Relaxed surfaces of FeZnF3O (P21/m)

Miller indices refer to the conventional cell with roughly a = 4.7 Å, b = 3.1 Å, c = 9.7 Å, beta = 90.5°. A slab's termination, or an adsorbate's site, needn't be the most stable one. Unless it was free, the lattice is the bulk crystal's, which may come from another functional.

A (001) slab (24 F, 8 Fe, 8 O and 8 Zn atoms), relaxed in r2SCAN+U:
48
Lattice="4.6914 0 0 0.0052 6.2212 0 0 0 33.1734" pbc="T T F"
F 3.147 2.353 7.129
F 3.15 5.463 7.129
Zn 2.812 0.798 8.204
Zn 2.814 3.908 8.204
F 1.852 2.355 9.26
F 1.854 5.466 9.26
F 4.33 0.8 9.463
F 4.333 3.911 9.463
Fe 0.498 2.372 10.727
Fe 0.501 5.482 10.727
O 0.946 0.815 11.708
O 0.948 3.925 11.708
O 3.511 2.374 11.844
O 3.514 5.485 11.844
Fe 3.963 0.817 12.826
Fe 3.966 3.928 12.826
F 0.136 2.39 14.079
F 0.139 5.501 14.079
F 2.561 0.833 14.268
F 2.564 3.944 14.268
Zn 1.681 2.388 15.306
Zn 1.684 5.499 15.306
F 1.097 0.833 16.459
F 1.1 3.944 16.459
F 3.209 2.388 16.715
F 3.212 5.498 16.715
Zn 2.626 0.833 17.867
Zn 2.628 3.943 17.867
F 1.745 2.388 18.906
F 1.748 5.498 18.906
F 4.17 0.831 19.094
F 4.173 3.942 19.094
Fe 0.344 2.404 20.347
Fe 0.346 5.514 20.347
O 0.795 0.847 21.329
O 0.798 3.957 21.329
O 3.361 2.406 21.465
O 3.363 5.517 21.465
Fe 3.809 0.849 22.446
Fe 3.811 3.96 22.446
F 4.668 2.421 23.711
F 4.67 5.531 23.711
F 2.455 0.866 23.914
F 2.457 3.977 23.914
Zn 1.495 2.423 24.969
Zn 1.498 5.534 24.969
F 1.159 0.868 26.045
F 1.162 3.979 26.045

A (100) slab (36 F, 12 Fe, 12 O and 12 Zn atoms), relaxed in r2SCAN+U with the first 28 atoms held:
72
Lattice="6.2212 0 0 0.0367 9.6507 0 0 0 27.9824" pbc="T T F"
O 0.813 9.551 11.53
O 3.923 9.551 11.53
F 0.798 4.675 11.761
F 3.908 4.675 11.761
Zn 2.353 3.516 12.334
Zn 5.464 3.516 12.334
F 2.354 7.119 12.428
F 5.464 7.119 12.428
F 0.798 2.468 13.204
F 3.908 2.468 13.204
Zn 0.798 6.072 13.298
Zn 3.909 6.072 13.298
F 2.353 4.913 13.871
F 5.464 4.913 13.871
O 2.338 0.036 14.101
O 5.449 0.036 14.101
Fe 0.782 1.005 14.584
Fe 3.893 1.005 14.584
F 0.8 7.285 14.853
F 3.911 7.285 14.853
F 2.355 2.24 15.47
F 5.465 2.24 15.47
Fe 2.373 8.52 15.739
Fe 5.484 8.52 15.739
O 0.817 9.489 16.221
O 3.927 9.489 16.221
F 0.802 4.612 16.452
F 3.912 4.612 16.452
F 0.796 4.539 7.049
F 3.905 4.538 7.049
F 2.353 7.141 7.567
F 5.463 7.141 7.564
Zn 2.35 3.683 7.936
Zn 5.461 3.683 7.93
F 0.793 2.446 8.425
F 3.905 2.445 8.425
Zn 0.797 6.383 8.382
Zn 3.908 6.383 8.382
F 2.35 5.142 9.2
F 5.461 5.142 9.197
O 2.333 0.123 9.403
O 5.444 0.122 9.402
Fe 0.778 1.051 9.93
Fe 3.889 1.051 9.93
F 0.798 7.394 10.145
F 3.909 7.394 10.145
F 2.353 2.367 10.718
F 5.463 2.365 10.72
Fe 2.371 8.556 11.019
Fe 5.482 8.555 11.019
Zn 2.358 3.429 17.046
Zn 5.468 3.429 17.046
F 2.356 7.093 17.171
F 5.467 7.093 17.171
F 0.804 2.451 17.938
F 3.914 2.451 17.938
Zn 0.801 5.985 17.965
Zn 3.912 5.985 17.965
F 2.356 4.865 18.569
F 5.467 4.865 18.569
O 2.347 0.149 18.822
O 5.458 0.149 18.822
Fe 0.781 1.169 19.516
Fe 3.891 1.169 19.516
F 0.797 7.151 19.596
F 3.908 7.151 19.596
Fe 2.379 8.527 20.197
Fe 5.489 8.527 20.197
F 2.348 2.189 20.269
F 5.458 2.189 20.269
O 0.83 9.311 20.926
O 3.94 9.311 20.926

A (101) slab (36 F, 12 Fe, 12 O and 12 Zn atoms), relaxed in r2SCAN+U:
72
Lattice="6.2212 0 0 0.0406 10.6739 0 0 0 25.3637" pbc="T T F"
F 2.355 5.273 6.985
F 5.466 5.273 6.985
F 0.8 2.659 7.461
F 3.91 2.659 7.461
O 2.369 8.439 7.481
O 5.479 8.439 7.481
F 2.354 0.257 7.643
F 5.464 0.257 7.643
Fe 0.82 9.486 7.73
Fe 3.93 9.486 7.73
Zn 0.8 4.715 7.964
Zn 3.911 4.715 7.964
Zn 2.354 2.079 8.584
Zn 5.465 2.079 8.584
F 0.805 6.447 9.144
F 3.916 6.447 9.144
F 2.356 3.944 9.215
F 5.467 3.944 9.215
Fe 2.378 7.798 9.424
Fe 5.489 7.798 9.424
O 0.814 8.951 9.557
O 3.925 8.951 9.557
F 0.798 1.345 9.774
F 3.908 1.345 9.774
F 2.351 7.228 11.333
F 5.461 7.228 11.333
Fe 0.779 0.702 11.689
Fe 3.89 0.702 11.689
O 2.376 10.296 11.692
O 5.486 10.296 11.692
F 0.798 4.78 11.774
F 3.909 4.78 11.774
F 2.353 2.206 11.914
F 5.463 2.206 11.914
Zn 0.797 6.689 12.599
Zn 3.907 6.689 12.599
Zn 2.354 3.985 12.764
Zn 5.465 3.985 12.764
F 0.798 8.468 13.449
F 3.909 8.468 13.449
F 2.353 5.894 13.59
F 5.463 5.894 13.59
O 0.776 0.377 13.672
O 3.886 0.377 13.672
Fe 2.372 9.972 13.675
Fe 5.483 9.972 13.675
F 0.801 3.446 14.03
F 3.911 3.446 14.03
F 2.353 9.329 15.589
F 5.464 9.329 15.589
O 2.337 1.723 15.807
O 5.448 1.723 15.807
Fe 0.773 2.876 15.94
Fe 3.884 2.876 15.94
F 0.795 6.73 16.149
F 3.905 6.73 16.149
F 2.346 4.227 16.22
F 5.457 4.227 16.22
Zn 0.797 8.595 16.78
Zn 3.908 8.595 16.78
Zn 2.351 5.959 17.399
Zn 5.462 5.959 17.399
Fe 2.332 1.188 17.633
Fe 5.442 1.188 17.633
F 0.798 10.417 17.721
F 3.908 10.417 17.721
O 0.782 2.235 17.882
O 3.893 2.235 17.882
F 2.351 8.015 17.903
F 5.462 8.015 17.903
F 0.796 5.401 18.379
F 3.907 5.401 18.379
